Relaxed structures from a DFT study of Ag on Ga's site in InGaZnO4 (P2/m)

They can include metastable forms and reference structures, such as a clean host or a free molecule. Learned potentials proposed many of the starting structures, and made any amorphous part.

A periodic cell (AgGa23In24O96Zn24), relaxed in HSEsol:
168
Lattice="-9.4319 3.2695 -8.5301 -1.9852 -9.8084 8.5301 -7.6937 6.5389 8.5301" pbc="T T T"
O -11.369 4.916 -5.383
O -8.533 3.266 -5.262
In -10.411 -0.019 -4.268
In -7.566 1.634 -4.268
In -10.412 3.288 -4.273
O -6.611 -0.003 -3.272
O -12.3 3.254 -3.3
O -9.478 -1.64 -3.152
O -9.499 1.635 -3.173
Zn -12.347 0.02 -1.319
Zn -6.666 0.019 -1.302
Zn -12.34 3.267 -1.321
Zn -6.652 3.275 -1.311
Zn -12.341 6.532 -1.309
Ga -9.484 -1.632 -1.221
Ga -9.496 1.642 -1.235
Ga -3.795 1.665 -1.241
Ga -9.485 4.902 -1.225
Ga -15.171 8.169 -1.227
O -4.713 0.051 -1.074
O -10.387 -3.267 -1.031
O -10.392 0.005 -1.04
O -10.392 3.274 -1.047
O -7.648 -1.631 -0.916
O -13.359 1.646 -0.929
O -7.67 1.651 -0.931
O -13.336 4.895 -0.934
O -4.018 -1.63 0.818
O -9.458 -4.887 0.904
O -9.477 -1.626 0.906
O -0.903 0.209 0.925
O -9.489 1.646 0.913
O -3.766 1.653 0.911
O -15.141 4.878 0.914
O -9.478 4.897 0.923
O -15.171 8.17 0.913
O -6.756 -3.276 1.018
O -12.443 -3.216 1.008
O -12.439 0.02 1.024
O -6.772 0.025 1.028
O -12.427 3.267 1.029
O -6.747 3.269 1.035
O -12.432 6.53 1.031
Ga -7.636 -4.91 1.216
Ga -13.354 -1.601 1.213
Ga -7.641 -1.631 1.213
Ag -1.917 -1.641 1.157
Ga -13.347 1.646 1.224
Ga -7.665 1.65 1.237
Ga -13.321 4.895 1.236
Zn -10.436 -6.526 1.306
Zn -10.485 -3.265 1.287
Zn -4.806 -3.313 1.303
Zn -10.483 0.006 1.3
Zn -4.816 0.051 1.299
Zn -10.483 3.271 1.33
Zn -16.134 6.514 1.308
O -7.643 -4.904 3.146
O -13.356 -1.628 3.142
O -7.639 -1.636 3.142
O -1.926 -1.637 3.114
O -13.354 1.644 3.15
O -13.35 8.164 3.148
O -7.659 1.651 3.17
O -13.329 4.902 3.168
O -7.654 4.9 3.178
O -10.526 -3.272 3.256
O -4.816 -3.274 3.267
O -10.518 0.004 3.266
O -4.819 0.005 3.263
O -16.234 3.273 3.259
O -10.519 3.275 3.299
O -4.826 3.27 3.264
O -16.226 6.538 3.269
O -10.518 6.529 3.296
In -6.702 -6.536 4.243
In -12.412 -0.002 4.247
In -9.553 -4.902 4.259
In -3.846 -4.906 4.26
In -12.409 -3.262 4.26
In -6.705 -3.27 4.261
In -15.266 -1.634 4.251
In -9.557 -1.637 4.251
In -3.867 -1.634 4.255
In -6.706 0.001 4.257
In -15.265 1.634 4.256
In -9.558 1.633 4.298
In -3.847 1.639 4.254
In -12.407 3.268 4.295
In -6.704 3.268 4.293
In -15.26 4.9 4.26
In -9.553 4.902 4.302
In -12.407 6.539 4.29
O -2.868 -3.25 5.236
O -14.296 -0.002 5.25
O -8.585 -6.538 5.252
O -2.872 -6.528 5.259
O -14.296 -3.268 5.251
O -8.589 -3.27 5.253
O -8.582 -0.016 5.256
O -14.305 3.269 5.258
O -8.592 3.274 5.319
O -5.772 -8.154 5.361
O -11.464 -4.899 5.37
O -5.76 -4.902 5.369
O -11.468 -1.636 5.369
O -5.762 -1.635 5.373
O -17.172 1.642 5.374
O -11.479 1.614 5.365
O -5.751 1.62 5.372
O -11.453 4.905 5.432
Zn -2.917 -6.503 7.227
Zn -8.631 -3.284 7.222
Zn -14.333 -0.01 7.215
Zn -8.625 -0.041 7.224
Zn -14.35 3.261 7.228
Ga -5.768 -4.891 7.298
Ga -11.47 -1.651 7.3
Ga -5.762 -1.634 7.306
Ga -17.167 1.639 7.305
Ga -11.482 1.604 7.294
Ga -5.736 1.622 7.305
Zn -8.594 3.192 7.291
Zn -8.601 6.609 7.29
Ga -11.562 4.906 7.357
O -6.684 -6.515 7.505
O -12.374 -3.279 7.496
O -6.675 -3.262 7.496
O -18.044 -0.005 7.471
O -12.382 -0.027 7.507
O -6.666 0 7.505
O -12.398 3.22 7.453
O -6.619 3.26 7.476
O -3.959 -8.114 7.564
O -9.643 -4.907 7.614
O -3.935 -4.869 7.596
O -9.643 -1.663 7.611
O -15.325 -1.644 7.619
O -15.336 1.62 7.604
O -9.66 1.569 7.569
O -9.658 4.899 7.72
O -5.754 -4.893 9.441
O -5.746 -1.64 9.439
O -11.455 1.62 9.442
O -11.462 -1.655 9.452
O -8.588 3.055 9.457
O -8.724 -3.292 9.567
O -8.72 -0.06 9.563
O -14.426 -0.004 9.565
Ga -3.919 -8.106 9.749
Ga -15.322 -1.642 9.75
Zn -6.77 -6.525 9.825
Ga -9.634 -4.913 9.773
Zn -6.766 -3.265 9.833
Ga -9.635 -1.672 9.768
Zn -12.466 -0.017 9.827
Zn -6.759 -0.003 9.821
Ga -9.623 1.564 9.754
Zn -12.466 -3.28 9.856
O -9.641 -1.658 11.703
O -9.629 1.626 11.682
O -6.812 -3.266 11.798
O -12.5 -0.005 11.795
In -8.691 -3.275 12.826
In -11.542 -1.637 12.825
In -8.684 -0.008 12.791
O -10.58 -3.279 13.849
O -7.73 -4.908 13.904

A periodic cell (AgGa23In24O96Zn24, charge -1, net moment 1 μB), relaxed in HSEsol:
168
Lattice="-9.4319 3.2695 -8.5301 -1.9852 -9.8084 8.5301 -7.6937 6.5389 8.5301" pbc="T T T"
O -11.368 4.917 -5.375
O -8.534 3.265 -5.25
In -7.57 1.634 -4.261
In -10.421 -0.005 -4.248
In -10.421 3.275 -4.249
O -6.617 -0.003 -3.273
O -12.315 3.287 -3.257
O -9.481 -1.637 -3.147
O -9.468 1.634 -3.133
Zn -12.347 0.015 -1.296
Zn -6.65 0.016 -1.299
Ga -3.795 1.668 -1.253
Zn -12.341 3.276 -1.296
Zn -6.65 3.273 -1.309
Zn -12.342 6.537 -1.312
Ga -9.478 -1.636 -1.218
Ga -9.484 1.641 -1.214
Ga -9.484 4.901 -1.22
Ga -15.173 8.171 -1.233
O -4.707 0.064 -1.114
O -10.386 -3.269 -1.028
O -10.386 0.001 -1.017
O -10.387 3.273 -1.031
O -7.642 -1.634 -0.917
O -13.362 1.647 -0.914
O -7.655 1.648 -0.908
O -13.342 4.908 -0.923
O -4.079 -1.637 0.765
O -9.45 -4.893 0.901
O -9.465 -1.637 0.911
O -0.867 0.268 0.888
O -9.484 1.647 0.919
O -3.76 1.652 0.914
O -15.145 4.883 0.909
O -9.475 4.902 0.922
O -15.174 8.171 0.911
O -6.749 -3.286 1.016
O -12.442 -3.208 1.013
O -12.44 0.021 1.025
O -6.765 0.021 1.035
O -12.426 3.272 1.025
O -6.745 3.274 1.043
O -12.429 6.536 1.031
Ga -7.632 -4.912 1.213
Ga -13.358 -1.601 1.208
Ga -7.625 -1.638 1.209
Ag -1.907 -1.64 1.183
Ga -7.654 1.646 1.237
Ga -13.351 1.65 1.218
Ga -13.327 4.903 1.23
Zn -10.446 -6.529 1.316
Zn -10.484 -3.277 1.282
Zn -4.788 -3.307 1.306
Zn -10.475 -0.002 1.293
Zn -4.796 0.034 1.301
Zn -10.479 3.275 1.339
Zn -16.151 6.52 1.312
O -7.642 -4.905 3.146
O -13.358 -1.628 3.138
O -7.631 -1.645 3.14
O -13.36 1.646 3.14
O -13.356 8.165 3.145
O -7.652 1.643 3.166
O -16.241 3.279 3.249
O -13.341 4.904 3.157
O -7.659 4.901 3.185
O -10.524 -3.278 3.254
O -4.809 -3.273 3.273
O -1.921 -1.635 3.257
O -10.513 -0.004 3.256
O -4.808 -0.001 3.269
O -10.517 3.276 3.301
O -4.827 3.267 3.264
O -16.232 6.542 3.276
O -10.516 6.527 3.3
In -6.702 -6.536 4.232
In -15.268 -1.632 4.242
In -9.553 -1.643 4.243
In -12.413 -0.005 4.232
In -6.696 -0.004 4.25
In -15.271 1.639 4.248
In -9.554 -4.907 4.261
In -3.844 -4.906 4.26
In -12.41 -3.268 4.257
In -6.696 -3.271 4.259
In -3.84 -1.634 4.276
In -9.555 1.629 4.298
In -3.845 1.639 4.258
In -12.412 3.27 4.293
In -6.706 3.266 4.298
In -15.266 4.905 4.254
In -9.56 4.901 4.344
In -12.412 6.538 4.29
O -8.585 -3.275 5.25
O -14.298 0.001 5.239
O -8.574 -0.029 5.245
O -14.318 3.271 5.247
O -5.778 -8.143 5.344
O -8.58 -6.537 5.256
O -2.87 -6.526 5.257
O -14.296 -3.258 5.251
O -2.883 -3.282 5.277
O -11.486 1.599 5.338
O -8.585 3.255 5.309
O -11.464 -4.9 5.377
O -5.763 -4.905 5.371
O -11.468 -1.64 5.36
O -5.756 -1.638 5.378
O -5.75 1.616 5.371
O -17.171 1.653 5.367
O -11.49 4.904 5.402
Zn -2.917 -6.506 7.225
Zn -8.633 -3.288 7.219
Zn -14.335 -0.008 7.204
Zn -8.629 -0.042 7.216
Zn -14.338 3.259 7.223
Ga -5.771 -4.893 7.296
Ga -11.472 -1.653 7.292
Ga -5.764 -1.63 7.306
Ga -17.169 1.633 7.302
Ga -11.485 1.598 7.274
Ga -5.744 1.633 7.305
Zn -8.621 3.215 7.312
Zn -8.625 6.585 7.315
O -18.037 -0.007 7.441
O -12.396 3.203 7.403
O -6.616 3.269 7.447
Ga -11.541 4.903 7.359
O -3.969 -8.099 7.534
O -6.687 -6.512 7.51
O -12.375 -3.28 7.491
O -6.676 -3.261 7.498
O -12.388 -0.033 7.498
O -6.668 0.002 7.503
O -9.673 1.552 7.524
O -9.641 -4.911 7.611
O -3.942 -4.874 7.61
O -9.646 -1.67 7.6
O -15.325 -1.64 7.617
O -15.335 1.62 7.594
O -9.667 4.9 7.58
O -5.76 -4.89 9.449
O -11.464 -1.657 9.447
O -5.753 -1.634 9.439
O -11.451 1.617 9.435
O -8.557 2.992 9.411
O -8.728 -3.294 9.564
O -8.728 -0.071 9.552
O -14.423 -0.005 9.566
Ga -15.327 -1.64 9.747
Ga -3.91 -8.108 9.751
Zn -6.766 -6.532 9.825
Ga -9.635 -4.914 9.789
Zn -6.771 -3.261 9.83
Ga -9.639 -1.675 9.768
Zn -12.462 -0.013 9.821
Zn -6.77 0.009 9.811
Ga -9.618 1.564 9.752
Zn -12.466 -3.279 9.867
O -9.641 -1.654 11.697
O -9.63 1.628 11.684
O -6.817 -3.261 11.794
O -12.496 -0.003 11.79
In -8.695 -3.271 12.833
In -11.543 -1.637 12.829
In -8.687 -0.001 12.786
O -10.574 -3.263 13.842
O -7.722 -4.906 13.892
